Relaxed structures: amorphous SiO2/HfO2 with an oxide layer of 75% Ba and 25% Tl

Each slab has the added oxide between SiO2 below and HfO2 above. Learned potentials melted, quenched and relaxed it. DFT then relaxed only its middle, for up to 12 steps.

A slab (Ba6Hf24O103Si24Tl2), relaxed in r2SCAN:
159
Lattice="10.5 0 0 0 10.5 0 0 0 30" pbc="T T F"
O 5.676 0.878 5.321
O 5.989 3.707 5.453
O 4.788 8.552 5.537
O 7.83 5.786 5.729
O 5.156 6.067 6.084
Si 5.198 10.013 6.14
Si 5.959 2.256 6.203
Si 6.423 5.077 6.229
O -0.001 6.681 6.176
O 2.629 6.923 6.215
Si 4.192 7.309 6.443
O 2.158 2.069 6.598
O 1.403 4.589 6.593
Si 8.938 6.659 6.583
O 8.448 8.192 6.577
O 8.978 0.225 6.811
O 7.445 2.252 6.827
O 3.774 10.405 6.809
Si 1.363 6.176 6.916
O 10.113 2.678 7.119
O 6.44 9.789 7.161
O 4.737 2.256 7.303
Si 1.163 3.161 7.279
Si 3.377 1.341 7.393
Si 8.837 1.728 7.424
Si 8.029 9.513 7.369
O 6.666 4.734 7.823
O 4.245 7.67 8.041
O 8.926 6.031 8.094
O 1.363 6.406 8.544
O 6.693 7.176 8.664
O 1.645 3.34 8.835
Si 7.486 5.762 8.777
O 2.813 1.052 8.891
O 8.643 1.626 9.031
O 8.263 9.516 8.98
Si 5.213 7.354 9.281
Si 2.36 2.316 9.877
Si 8.572 0.198 9.991
Si 0.693 6.354 10.035
O 5.368 8.783 10.11
O 7.588 5.116 10.213
O 4.579 6.225 10.245
Ba 6.338 2.718 10.26
O 10.378 7.735 10.333
O 10.214 5.111 10.404
O 3.626 3.098 10.593
O 7.221 0.204 10.901
O 9.844 10.279 10.899
O 1.392 1.83 11.047
O 1.981 6.223 10.973
Si 8.863 4.794 11.286
Si 6.268 9.28 11.405
Si 3.484 6.397 11.488
Si 10.4 8.832 11.542
O 8.58 3.282 11.64
O 7.252 7.982 11.608
O 1.369 8.892 12.102
O 3.097 0.181 12.151
Si 3.925 3.518 12.223
O 3.676 7.83 12.176
O 8.685 5.926 12.422
Si 2.008 1.351 12.516
O 5.444 3.189 12.527
O 3.727 5.123 12.456
O 5.631 9.787 12.728
O 9.439 8.451 12.793
Si 2.855 9.16 12.756
Si 8.146 7.41 12.864
O 2.849 2.665 13.072
Ba 8.899 1.387 13.442
O 0.892 0.965 13.548
O 7.493 7.38 14.308
O 2.952 9.182 14.333
O 9.041 3.745 14.642
Ba 6.496 3.851 14.908
O 6.917 1.308 15.335
Ba 5.611 9.289 15.253
Ba 1.821 0.461 15.975
O 9.708 1.647 16.133
Si 9.503 3.299 16.11
Tl 2.272 7.313 16.149
Ba 8.96 7.244 16.596
O 0.237 4.052 16.817
Hf 7.9 1.058 17.019
O 8.116 3.447 17.019
O 0.465 9.042 16.993
O 7.627 9.561 17.029
O 3.658 9.028 17.071
Tl 3.886 3.693 17.956
O 6.71 1.891 18.437
O 6.558 7.373 18.388
O 2.053 5.598 18.576
O 2.158 0.272 18.699
O 9.147 0.271 18.718
O 9.066 5.45 18.703
Hf 0.432 4.39 18.822
O 5.868 4.795 18.771
Hf 0.38 9.535 18.883
Hf 3.689 9.289 18.992
O 5.591 10.069 18.992
Hf 7.569 3.795 19.082
Hf 7.363 9.032 19.094
O 9.399 8.167 19.217
O 9.499 2.986 19.434
O 1.584 2.997 19.57
O 1.785 8.318 19.679
O 4.175 7.56 19.842
O 4.152 2.341 19.916
Hf 5.788 6.345 20.108
Hf 5.747 1.224 20.269
Hf 2.439 6.467 20.312
Hf 9.038 1.345 20.434
Hf 2.376 1.429 20.37
Hf 9.005 6.57 20.405
O 7.312 2.529 20.713
O 0.427 5.571 20.709
O 7.323 7.712 20.714
O 0.414 0.309 20.754
O 7.526 5.167 20.78
O 3.997 5.291 20.848
O 7.501 10.438 20.79
O 3.896 10.475 20.84
O 2.208 1.192 22.47
O 5.707 1.195 22.471
O 9.2 1.196 22.471
O 2.209 6.441 22.469
O 5.706 6.444 22.469
O 9.2 6.445 22.47
O 2.212 3.916 22.661
O 5.712 3.918 22.667
O 9.212 3.92 22.667
O 2.213 9.166 22.662
O 5.713 9.169 22.667
O 9.211 9.17 22.667
Hf 0.462 5.032 22.953
Hf 3.962 5.033 22.953
Hf 7.461 5.035 22.956
Hf 0.463 10.282 22.954
Hf 3.963 10.283 22.955
Hf 7.461 10.286 22.958
Hf 2.212 2.446 24.053
Hf 5.712 2.448 24.056
Hf 9.211 2.449 24.056
Hf 2.213 7.695 24.052
Hf 5.712 7.696 24.055
Hf 9.211 7.699 24.055
O 0.459 1.153 24.423
O 3.963 1.153 24.426
O 7.457 1.156 24.431
O 0.459 6.403 24.421
O 3.962 6.402 24.425
O 7.457 6.405 24.428
O 0.465 3.594 24.48
O 3.96 3.595 24.48
O 7.463 3.598 24.482
O 0.464 8.844 24.479
O 3.962 8.844 24.481
O 7.463 8.847 24.483

A slab (Ba6Hf24O103Si24Tl2), relaxed in r2SCAN:
159
Lattice="10.5 0 0 0 10.5 0 0 0 29" pbc="T T F"
O 8.543 4.627 5.142
O 1.223 1.496 5.173
O 0.797 4.043 5.166
O 10.306 6.548 5.164
O 5.775 4.204 5.403
O 3.434 2.932 5.457
O 0.224 9.252 5.502
Si 10.056 5 5.646
Si 1.808 2.898 5.782
Si 1.114 0.074 5.954
Si 7.151 4.893 5.966
O 6.842 6.506 5.998
O 2.092 7.518 5.994
Si 0.482 7.724 6.046
O 2.669 10.062 6.007
O 4.549 8.046 6.304
Si 4.738 3.371 6.36
Si 3.081 8.616 6.642
Si 5.918 7.465 6.935
O 5.706 2.26 7.13
O 0.391 0.531 7.322
O 10.038 4.964 7.277
O 1.788 3.089 7.419
O 7.397 4.171 7.412
O 6.677 8.809 7.417
O 8.363 1.619 7.507
O 4.088 4.281 7.556
O 0.072 7.45 7.621
Si 7.131 2.637 7.897
Si 9.507 0.617 8.13
O 5.611 6.534 8.227
O 2.691 8.867 8.207
O 8.942 9.605 8.234
Si 2.647 4.184 8.292
O 1.87 5.605 8.281
Si 0.286 5.98 8.302
Si 7.537 9.067 8.762
O 8.047 7.648 9.402
O 7.044 2.661 9.475
O 9.899 1.338 9.555
O 6.823 10.11 9.719
O 10.114 5.972 9.759
Si 5.105 6.794 9.78
Si 2.981 8.771 9.767
O 2.645 3.636 9.884
O 3.489 7.218 10.015
O 4.11 9.795 10.275
O 5.379 5.318 10.407
Si 8.875 6.787 10.494
O 5.791 7.965 10.635
O 1.7 9.32 10.598
Si 5.627 9.951 10.843
Si 6.771 2.071 10.929
O 5.467 1.177 11.038
Si 9.617 1.475 11.122
O 7.91 5.632 11.124
O 2.349 1.419 11.414
Si 2.656 3.035 11.417
O 8.055 1.165 11.457
Si 6.515 4.981 11.517
O 9.469 7.637 11.693
O 9.822 2.91 11.836
O 6.74 3.405 11.837
Si 1.621 10.468 11.793
O 10.498 0.337 11.886
O 3.99 3.581 12.185
O 6.001 9.675 12.391
Tl 1.088 6.522 12.531
O 1.582 3.621 12.557
O 5.827 5.485 12.917
Ba 8.377 9.36 12.995
Ba 4.259 8.161 13.148
O 2.091 9.766 13.141
Si 0.102 3.318 13.207
Si 4.487 4.592 13.405
Tl 6.029 1.524 13.964
O 10.105 4.624 14.006
O 3.524 5.739 13.959
O 0.148 2.093 14.308
O 4.907 3.659 14.655
O 4.008 0.394 15.192
O 9.046 10.096 15.489
Ba 2.734 2.764 15.579
O 0.999 6.699 15.552
O 8.554 6.885 15.639
O 6.133 8.738 15.579
Ba 1.404 9.199 15.644
O 7.756 2.213 15.886
Hf 10.052 5.585 15.876
Hf 9.675 1.608 16.04
Ba 5.281 5.93 16.193
Hf 8.061 8.636 16.463
Hf 5.047 10.183 16.621
O 10.407 3.533 16.754
O 0.511 0.607 17.132
O 5.28 1.533 17.522
O 3.375 9.61 17.549
Hf 7.056 2.404 17.647
O 3.278 4.31 17.607
O 6.848 4.35 17.698
O 7.005 9.975 17.724
O 9.709 8.599 17.918
O 10.061 5.741 18.047
O 6.812 7.263 18.044
O 8.915 1.875 18.279
O 4.1 7.057 18.377
Hf 10.273 3.709 18.826
Hf 10.32 0.348 19.069
Ba 3.29 1.959 19.226
Hf 3.182 5.468 19.151
Hf 3.202 8.612 19.24
O 0.78 2.052 19.327
Hf 7.001 5.599 19.301
Hf 10.206 7.246 19.311
O 1.76 7.149 19.369
Hf 7.011 8.823 19.366
O 1.482 9.784 19.744
O 8.544 4.353 19.8
O 1.461 4.476 19.791
O 5.088 4.792 19.812
O 5.063 9.355 19.819
O 8.624 9.914 19.886
O 8.301 7.201 19.955
O 3.281 0.64 21.446
O 6.786 0.64 21.447
O 10.275 0.644 21.451
O 3.291 5.895 21.452
O 6.785 5.893 21.455
O 10.284 5.896 21.46
O 3.285 3.367 21.637
O 6.784 3.366 21.646
O 10.282 3.37 21.649
O 3.281 8.615 21.645
O 6.785 8.612 21.648
O 10.28 8.615 21.652
Hf 1.536 4.486 21.936
Hf 5.035 4.484 21.934
Hf 8.532 4.485 21.942
Hf 1.531 9.732 21.935
Hf 5.033 9.729 21.929
Hf 8.531 9.733 21.936
Hf 3.283 1.897 23.028
Hf 6.782 1.893 23.033
Hf 10.281 1.897 23.036
Hf 3.284 7.146 23.039
Hf 6.783 7.145 23.042
Hf 10.282 7.148 23.046
O 1.531 0.605 23.403
O 5.034 0.601 23.398
O 8.529 0.602 23.409
O 1.541 5.854 23.41
O 5.034 5.851 23.412
O 8.532 5.853 23.418
O 1.536 3.046 23.458
O 5.03 3.043 23.459
O 8.53 3.044 23.466
O 1.532 8.297 23.466
O 5.032 8.295 23.462
O 8.53 8.296 23.47

A slab (Ba6Hf24O103Si24Tl2), relaxed in r2SCAN:
159
Lattice="10.5 0 0 0 10.5 0 0 0 30" pbc="T T F"
O 4.267 8.167 5.403
O 4.216 2.88 5.531
O 5.078 5.465 5.457
O 3.462 0.288 5.646
O 9.48 2.924 5.843
O 1.594 2.156 5.925
O 6.843 3.628 5.895
O 1.657 8.867 6.042
Si 5.203 6.975 6.082
Si 3.172 1.799 6.202
Si 5.261 3.991 6.156
O 6.788 7.422 6.184
Si 3.259 9.254 6.153
O 10.28 0.239 6.278
O 8.656 5.58 6.366
O 9.494 8.159 6.414
Si 0.085 1.847 6.474
Si 8.335 3.964 6.47
Si 8.275 7.118 6.846
Si 0.212 9.227 6.765
O 4.516 6.729 7.522
O 3.715 9.208 7.724
O 3.427 1.845 7.813
O 4.916 3.97 7.769
O 0.013 2.103 8.076
O 8.313 3.641 8.051
O 0.502 9.185 8.384
O 8.092 7.309 8.466
Si 3.869 7.798 8.521
Si 4.4 2.756 8.742
Si 9.313 2.744 8.944
O 2.362 7.375 8.949
Ba 7.555 10.012 8.931
O 5.733 1.923 9.137
Si 0.979 8.046 9.43
O 10.41 6.86 9.523
O 8.681 1.506 9.672
Si 8.851 7.146 9.947
O 4.749 8.087 9.873
O 3.572 3.315 9.994
O 10.013 3.759 10.029
O 4.415 0.075 10.648
Si 5.611 1.241 10.729
O 8.379 5.762 10.666
O 8.577 8.51 10.667
O 1.069 8.911 10.765
O 6.891 0.489 11.185
Si 4.515 9.053 11.203
Si 9.38 4.552 11.295
Si 3.65 3.163 11.647
O 5.157 2.417 11.75
O 2.562 2.06 12.102
O 0.101 5.295 12.108
O 3.242 8.549 12.06
O 8.415 3.649 12.177
O 5.753 8.839 12.217
Ba 9.126 1.036 12.255
Ba 6.248 5.045 12.311
Si 1.656 8.845 12.253
O 3.816 4.512 12.423
O 1.435 10.297 12.892
O 0.93 7.672 13.092
Si 1.853 1.325 13.374
Si 0.048 6.291 13.389
O 8.918 6.653 13.466
O 0.526 2.076 13.789
Si 6.146 8.917 13.777
O 6.435 7.325 14.113
O 7.585 9.659 14.149
O 2.953 1.15 14.569
Si 7.838 6.601 14.664
O 0.523 5.818 14.83
O 5.016 9.459 14.781
O 7.298 5.224 15.21
O 10.115 9.607 15.165
Si 8.617 9.282 15.4
Tl 0.83 3.452 15.765
O 8.339 7.686 15.789
Hf 4.068 0.466 16.003
O 6.007 1.055 16.269
Ba 1.08 7.898 16.271
Ba 5.843 3.784 16.737
O 8.014 9.907 16.817
Ba 5.611 7.772 16.922
O 3.41 9.476 17.15
Si 7.286 0.819 17.205
O 8.202 2.117 17.219
O 3.735 1.954 17.327
O 4.239 5.775 17.488
Tl 9.065 5.798 17.961
O 10.349 3.691 18.724
O 10.065 8.136 18.686
O 6.91 0.436 18.771
O 7.37 4.015 18.936
O 2.02 7.503 18.894
O 7.266 7.766 18.946
O 1.811 0.571 19.018
O 9.535 0.616 19.156
Hf 8.852 2.567 19.182
O 2.515 4.081 19.183
Hf 3.37 5.964 19.222
Hf 3.02 9.346 19.197
Hf 3.213 2.131 19.253
Hf 8.635 9.3 19.328
O 4.513 7.974 19.517
O 4.26 0.265 19.92
O 5.024 2.638 20.049
O 4.994 5.63 20.342
O 10.164 5.805 20.412
Hf 0.826 4.134 20.494
Hf 0.595 7.54 20.491
Hf 0.53 0.613 20.624
Hf 6.037 0.774 20.577
Hf 6.324 4.155 20.593
Hf 6.181 7.432 20.554
O 10.084 2.437 20.878
O 9.879 9.273 20.934
O 2.1 2.252 21.032
O 7.401 2.301 20.992
O 2.124 5.917 21.034
O 1.995 9.299 20.981
O 7.066 9.41 20.969
O 7.373 5.869 21.103
O 0.898 0.599 22.687
O 6.148 0.596 22.688
O 0.898 4.097 22.689
O 6.146 4.098 22.689
O 0.898 7.598 22.687
O 6.148 7.594 22.687
O 3.426 0.599 22.888
O 8.678 0.595 22.887
O 3.426 4.101 22.887
O 8.676 4.093 22.888
O 3.427 7.599 22.886
O 8.676 7.596 22.885
Hf 2.315 2.349 23.172
Hf 7.565 2.344 23.173
Hf 2.314 5.85 23.172
Hf 7.565 5.845 23.172
Hf 2.315 9.347 23.172
Hf 7.566 9.346 23.172
Hf 4.901 0.597 24.275
Hf 10.154 0.594 24.275
Hf 4.9 4.098 24.276
Hf 10.152 4.093 24.275
Hf 4.903 7.596 24.274
Hf 10.151 7.594 24.274
O 0.949 2.345 24.645
O 6.196 2.346 24.644
O 0.949 5.848 24.646
O 6.2 5.849 24.647
O 0.949 9.346 24.645
O 6.198 9.349 24.644
O 9.008 2.343 24.7
O 3.755 2.35 24.7
O 9.009 5.844 24.697
O 3.758 5.851 24.699
O 3.757 9.347 24.699
O 9.008 9.344 24.699

A slab (Ba6Hf24O103Si24Tl2), relaxed in r2SCAN:
159
Lattice="10.5 0 0 0 10.5 0 0 0 30" pbc="T T F"
O 6.141 0.869 5.427
O 4.824 8.987 5.548
O 5.346 5.989 5.605
O 8.602 1.873 5.714
O 6.362 3.542 5.654
O 3.577 0.885 6.047
Si 7.016 2.098 6.054
Si 4.957 0.007 6.155
O 0.947 1.643 6.188
O 10.083 3.88 6.177
O 9.335 6.486 6.238
Si 5.143 7.518 6.215
O 1.465 5.712 6.281
Si 9.977 2.309 6.523
Si 5.979 4.816 6.583
Si 10.425 5.354 6.733
O 6.708 7.78 6.695
O 1.809 9.721 6.84
Si 2.174 0.802 6.868
Si 7.979 6.825 7.113
O 3.753 7.246 7.078
O 7.331 5.355 7.303
Si 2.366 6.455 7.432
O 6.782 2.084 7.667
O 5.356 10.391 7.753
O 5.014 4.557 7.864
O 1.222 7.476 7.977
O 9.706 1.882 8.069
Si 1.21 9.049 8.187
O 10.347 5.186 8.349
O 8.545 7.534 8.433
Si 6.513 0.741 8.524
O 2.41 1.189 8.464
O 10.334 9.829 8.462
O 7.905 10.429 8.542
O 2.702 5.34 8.559
Si 9.359 0.531 8.903
Si 4.13 4.897 9.18
O 2.414 9.228 9.227
O 3.743 3.307 9.736
Si 2.824 1.937 9.869
Si 10.455 5.63 9.983
Si 8.121 7.591 10.015
O 6.448 0.781 10.187
O 6.645 7.035 10.321
O 4.49 5.87 10.364
O 9.192 0.849 10.452
O 9.142 6.456 10.545
O 1.423 2.153 10.64
O 1.137 6.651 10.563
O 4.563 8.608 10.618
Si 3.225 9.549 10.552
O 3.56 0.647 10.653
O 10.46 4.273 10.843
O 8.08 9.034 10.792
Si 7.796 0.155 10.969
Si 5.208 7.166 11.029
O 2.191 9.009 11.675
Si 0.649 3.085 11.752
Si 1.488 7.538 11.902
O 7.77 0.599 12.524
O 9.921 2.298 12.521
O 5.178 6.988 12.638
O 0.156 7.886 12.715
O 1.681 3.597 12.822
O 2.561 6.718 12.791
Tl 8.243 5.709 13.255
Si 9.104 1.208 13.404
O 10.027 10.375 13.621
Si 3.866 7.182 13.706
Tl 2.702 0.561 13.824
Si 10.13 8.768 14.022
O 3.913 8.716 14.156
O 8.68 8.108 14.263
Ba 6.497 9.594 14.533
O 8.462 1.791 14.744
Ba 1.75 4.486 14.994
O 3.823 6.194 14.967
O 9.335 4.679 15.299
O 0.638 8.597 15.275
O 4.318 0.568 15.684
O 6.382 2.959 16.349
Hf 8.48 3.239 16.346
O 6.515 7.734 16.337
Ba 9.384 6.955 16.561
Ba 2.974 8.808 16.687
O 3.404 3.227 16.797
Ba 5.396 5.411 16.831
O 8.164 9.759 16.757
O 10.195 2.266 16.853
Hf 4.835 1.909 16.977
Hf 9.413 0.491 17.628
O 8.163 4.813 17.813
Hf 6.712 8.766 17.936
O 5.339 10.361 18.079
O 8.146 1.917 18.238
O 0.828 0.215 18.332
O 1.09 6.144 18.402
O 4.928 7.547 18.384
Ba 1.414 3.4 18.653
O 8.115 7.426 18.85
O 4.643 2.099 19.151
O 8.429 10.154 19.385
O 4.777 4.953 19.533
O 2.435 8.692 19.571
Hf 8.376 5.18 19.733
O 9.606 3.607 19.943
Hf 5.005 0.1 20.02
Hf 1.283 7.083 20.075
Hf 8.454 1.968 20.215
Hf 4.904 6.926 20.201
Hf 1.282 10.262 20.173
O 7.118 3.643 20.332
O 6.142 8.888 20.255
O 10.465 8.746 20.418
Hf 5.236 3.363 20.509
Hf 8.47 8.454 20.477
O 9.857 6.318 20.741
O 3.121 0.593 20.759
O 10.19 1.012 20.82
O 6.493 1.167 20.824
O 3.025 6.311 20.832
O 6.754 6.261 20.81
O 1.35 2.326 22.431
O 4.844 2.329 22.429
O 8.352 2.326 22.428
O 1.349 7.575 22.426
O 4.844 7.578 22.426
O 8.352 7.576 22.424
O 1.355 5.048 22.622
O 8.354 5.05 22.616
O 4.852 5.052 22.621
O 1.353 10.299 22.621
O 4.852 10.303 22.62
O 8.353 10.301 22.622
Hf 3.102 0.92 22.914
Hf 6.603 0.918 22.912
Hf 10.104 0.917 22.914
Hf 3.102 6.169 22.912
Hf 6.604 6.167 22.907
Hf 10.105 6.167 22.909
Hf 1.353 3.582 24.015
Hf 4.852 3.585 24.012
Hf 8.354 3.584 24.009
Hf 1.352 8.831 24.011
Hf 4.851 8.834 24.01
Hf 8.353 8.83 24.009
O 3.101 2.293 24.386
O 6.601 2.293 24.38
O 10.103 2.29 24.384
O 3.105 4.735 24.442
O 6.605 4.733 24.436
O 10.102 4.733 24.438
O 3.1 7.542 24.382
O 6.602 7.542 24.375
O 10.102 7.539 24.378
O 3.103 9.984 24.44
O 6.602 9.982 24.439
O 10.103 9.98 24.441

A slab (Ba6Hf24O103Si24Tl2), relaxed in r2SCAN:
159
Lattice="10.5 0 0 0 10.5 0 0 0 30" pbc="T T F"
O 1.266 4.502 5.405
O 0.423 7.21 5.514
O 9.204 5.132 5.582
O 2.024 1.841 5.731
O 6.231 4.824 5.77
O 7.524 7.031 5.839
O 1.295 9.807 5.798
O 6.347 9.361 5.92
Si 0.225 5.643 5.97
O 9.134 9.117 5.953
O 3.734 3.728 6.114
Si 2.143 3.384 6.234
Si 7.704 5.474 6.177
Si 0.193 8.676 6.239
O 3.873 10.435 6.322
Si 7.675 8.526 6.4
Si 2.305 0.413 6.464
Si 4.957 4.532 6.799
Si 5.14 9.681 6.995
O 4.251 5.845 7.437
O 0.579 5.734 7.563
O 7.866 5.01 7.725
O 4.654 8.32 7.734
O 1.551 3.405 7.776
O 0.396 8.59 7.83
O 2.048 0.667 8.048
O 5.615 3.677 8.015
O 7.579 8.41 8.026
O 5.914 10.472 8.197
O 7.849 2.363 8.464
Si 7.139 3.821 8.544
Si 4.088 7.032 8.524
Si 1.022 4.642 8.688
O 2.556 7.418 8.875
Si 7.001 9.549 9.02
Si 1.189 8.236 9.178
O 8.265 10.481 9.405
Si 2.073 0.563 9.628
O 10.259 4.698 9.718
O 2.271 4.914 9.738
Si 8.024 1.513 9.864
O 4.917 6.584 9.873
O 1.501 9.588 10.004
O 7.277 4.265 10.062
O 0.183 7.336 10.083
O 3.577 0.773 10.173
O 1.249 1.748 10.374
O 6.328 8.959 10.353
O 9.293 2.16 10.61
Si 10.221 5.964 10.771
O 6.84 1.546 10.976
Si 2.304 4.95 11.369
O 8.726 6.035 11.392
Si 7.662 4.79 11.505
Si 5.056 6.26 11.466
Si 3.806 0.562 11.778
Si 5.687 9.024 11.84
Si 1.534 2.123 11.934
O 0.887 5.604 11.889
O 3.59 5.75 11.94
O 4.137 9.481 11.873
O 2.428 3.483 12.018
O 6.161 5.172 12.019
Si 9.167 2.3 12.218
O 5.581 7.5 12.344
O 4.942 1.439 12.409
O 2.393 0.903 12.539
O 8.388 3.738 12.495
Si 6.654 1.172 12.674
O 8.43 1.051 12.846
O 0.191 2.451 12.766
O 6.53 9.96 12.837
Tl 8.834 8.697 14.038
O 6.547 1.953 14.088
Ba 5.206 4.058 14.588
Ba 0.282 4.67 14.867
Tl 2.155 8.291 14.858
O 1.2 2.673 15.831
Ba 5.961 0.246 15.87
O 7.975 9.052 16.021
O 3.311 4.632 16.241
O 6.576 5.324 16.169
O 1.174 6.561 16.308
O 9.093 3.635 16.353
O 1.126 9.755 16.442
O 3.546 1.101 16.492
Ba 9.796 1.185 16.869
Hf 2.609 2.839 17.06
O 6.442 2.382 17.201
O 3.445 8.196 17.209
Hf 7.548 4.119 17.331
Hf 2.705 6.136 17.576
Ba 9.887 7.862 17.602
Hf 2.657 10.122 17.605
Ba 6.18 7.501 17.732
O 1.707 1.476 18.341
O 2.041 4.345 18.473
O 8.18 5.695 18.569
O 4.812 0.053 18.707
O 7.899 0.276 18.734
O 4.494 5.85 18.657
Hf 6.265 1.632 19.116
O 1.36 6.747 19.213
O 1.348 9.72 19.254
O 7.682 3.197 19.424
O 4.827 2.989 19.607
O 0.482 2.995 20.249
O 9.657 8.409 20.158
O 6.47 8.606 20.17
Hf 1.212 1.151 20.284
Hf 1.199 4.789 20.281
Hf 4.702 4.788 20.292
Hf 8.213 4.834 20.367
Hf 8.201 9.744 20.425
Hf 4.745 9.606 20.511
Hf 1.253 8.253 20.561
O 3.245 8.328 20.593
O 6.464 5.585 20.904
O 9.983 5.66 20.924
O 9.921 0.498 20.965
O 3.021 0.648 20.996
O 6.409 0.618 20.956
O 2.952 5.417 21.005
O 1.223 4.477 22.579
O 4.726 4.468 22.582
O 8.223 4.472 22.579
O 1.218 9.723 22.579
O 4.724 9.719 22.584
O 8.214 9.722 22.582
O 1.223 1.747 22.78
O 4.723 1.744 22.787
O 8.221 1.748 22.783
O 1.221 6.999 22.765
O 4.72 6.993 22.772
O 8.218 6.997 22.769
Hf 2.971 0.633 23.075
Hf 6.472 0.63 23.076
Hf 9.97 0.633 23.068
Hf 2.969 5.88 23.062
Hf 6.47 5.878 23.062
Hf 9.969 5.882 23.057
Hf 1.223 3.219 24.165
Hf 4.725 3.215 24.169
Hf 8.225 3.218 24.167
Hf 1.219 8.463 24.158
Hf 4.721 8.46 24.163
Hf 8.219 8.461 24.161
O 2.97 4.506 24.534
O 6.475 4.505 24.537
O 9.972 4.508 24.53
O 6.468 9.749 24.542
O 2.966 9.751 24.537
O 9.966 9.752 24.533
O 2.972 2.067 24.601
O 6.474 2.065 24.604
O 9.974 2.067 24.596
O 2.967 7.311 24.588
O 6.47 7.309 24.589
O 9.971 7.312 24.584

A slab (Ba6Hf24O103Si24Tl2), relaxed in r2SCAN:
159
Lattice="10.5 0 0 0 10.5 0 0 0 30" pbc="T T F"
O 4.432 2.27 5.489
O 1.666 3.479 5.606
O 6.175 0.134 5.774
O 9.395 3.806 5.833
O 7.003 2.709 5.907
Si 5.783 1.675 6.216
Si 3.135 2.977 6.222
O 8.606 9.774 6.158
O 7.207 5.324 6.449
O 6.801 7.912 6.431
O 0.163 8.031 6.481
Si 0.353 3.848 6.558
Si 7.929 3.869 6.56
Si 7.053 9.508 6.601
O 0.58 0.2 6.715
O 3.737 4.37 6.787
O 2.503 6.864 6.934
Si 10.016 9.482 6.898
O 2.725 1.775 7.228
O 0.433 5.36 7.174
Si 6.63 6.561 7.336
Si 0.928 6.899 7.387
Si 3.577 5.791 7.533
O 5.041 6.431 7.625
Si 1.262 1.297 7.717
O 0.365 2.667 7.704
O 5.627 1.62 7.851
O 8.175 3.65 8.146
O 6.676 9.743 8.174
O 9.646 9.429 8.466
O 7.392 6.573 8.781
Si 6.426 0.661 8.908
O 0.65 7.372 8.942
O 2.892 5.455 8.964
O 1.536 0.612 9.146
O 7.923 1.244 9.171
Si 7.935 2.858 9.48
Si 10.163 8.429 9.647
O 6.437 3.387 9.719
O 5.568 1.06 10.326
O 5.125 5.881 10.269
Si 6.673 6.559 10.283
Si 3.675 5.092 10.378
O 3.967 3.446 10.472
O 9.134 7.702 10.569
Si 1.053 0.271 10.675
Si 5.393 2.705 10.719
O 8.907 3.152 10.72
O 0.696 9.206 10.663
O 6.452 7.994 10.937
O 10.184 0.981 11.187
O 7.457 5.468 11.246
Ba 0.065 5.743 11.626
O 2.792 5.69 11.552
O 2.147 0.451 11.873
Si 9.703 2.367 11.937
O 5.999 3.193 12.166
Ba 4.358 7.726 12.213
Ba 8.31 9.323 12.336
O 0.375 3.301 12.389
Si 6.734 4.683 12.51
O 8.688 1.871 13.158
O 5.675 5.639 13.199
Si 1.987 0.233 13.495
O 8.024 4.346 13.481
O 10.003 7.465 13.638
O 0.657 9.816 13.898
O 3.281 9.759 13.901
O 6.48 9.221 14.021
O 2.023 1.491 14.443
Si 8.255 2.975 14.406
Tl 1.472 3.94 14.545
Si 0.404 8.3 14.639
O 1.952 7.684 14.754
O 4.571 7.803 15.028
Si 3.194 8.653 15.135
O 6.878 2.712 15.191
O 9.543 3.067 15.372
Si 6.081 8.549 15.39
Ba 4.787 1.288 15.524
Ba 5.092 5.199 15.596
Tl 9.069 5.983 15.788
Ba 10.388 0.782 16.146
O 10.323 8.582 16.121
O 6.885 7.37 16.157
O 3.425 3.37 16.399
O 3.15 9.371 16.537
O 5.945 9.611 16.628
O 8.542 9.72 18.038
O 5.311 4.694 18.091
Hf 6.855 8.419 18.118
O 1.315 1.98 18.151
O 5.029 2.045 18.21
O 1.284 4.482 18.159
O 8.434 4.487 18.225
O 1.438 7.223 18.188
O 8.55 7.189 18.202
O 4.855 7.52 18.23
O 1.298 9.776 18.244
O 8.499 1.978 18.254
Hf 3.043 3.3 18.275
Hf 3.011 8.499 18.411
Hf 10.191 8.522 18.459
Hf 6.746 3.366 18.653
Hf 10.143 3.36 18.662
O 6.481 10.032 19.464
O 3.368 10.055 19.618
Hf 8.373 0.549 19.654
Hf 1.405 0.665 19.72
O 3.265 4.826 19.683
Hf 1.46 5.883 19.713
Hf 4.989 6 19.669
Hf 4.939 0.809 19.778
Hf 8.439 5.915 19.769
O 10.112 10.017 19.978
O 3.135 2.042 20.135
O 6.718 4.738 20.132
O 10.179 4.764 20.086
O 6.736 7.305 20.063
O 6.716 2.016 20.22
O 10.236 2.045 20.205
O 3.14 7.3 20.185
O 10.217 7.299 20.165
O 1.444 0.894 21.844
O 4.945 0.897 21.843
O 8.451 0.893 21.844
O 1.442 6.143 21.845
O 4.941 6.146 21.843
O 8.451 6.145 21.844
O 1.443 3.422 22.04
O 4.94 3.425 22.037
O 8.441 3.422 22.042
O 1.44 8.672 22.043
O 4.939 8.673 22.04
O 8.437 8.671 22.042
Hf 3.191 2.31 22.327
Hf 6.689 2.312 22.328
Hf 10.192 2.309 22.327
Hf 3.189 7.561 22.329
Hf 6.688 7.56 22.33
Hf 10.189 7.559 22.33
Hf 1.443 4.895 23.429
Hf 4.94 4.896 23.427
Hf 8.444 4.895 23.428
Hf 1.441 10.146 23.429
Hf 4.94 10.146 23.429
Hf 8.441 10.145 23.429
O 3.19 0.941 23.8
O 6.692 0.94 23.798
O 10.192 0.939 23.802
O 3.19 6.191 23.802
O 6.692 6.189 23.799
O 10.193 6.19 23.804
O 3.193 3.75 23.853
O 10.192 3.749 23.851
O 6.689 3.75 23.853
O 3.191 9.001 23.854
O 6.686 8.999 23.857
O 10.188 8.999 23.854
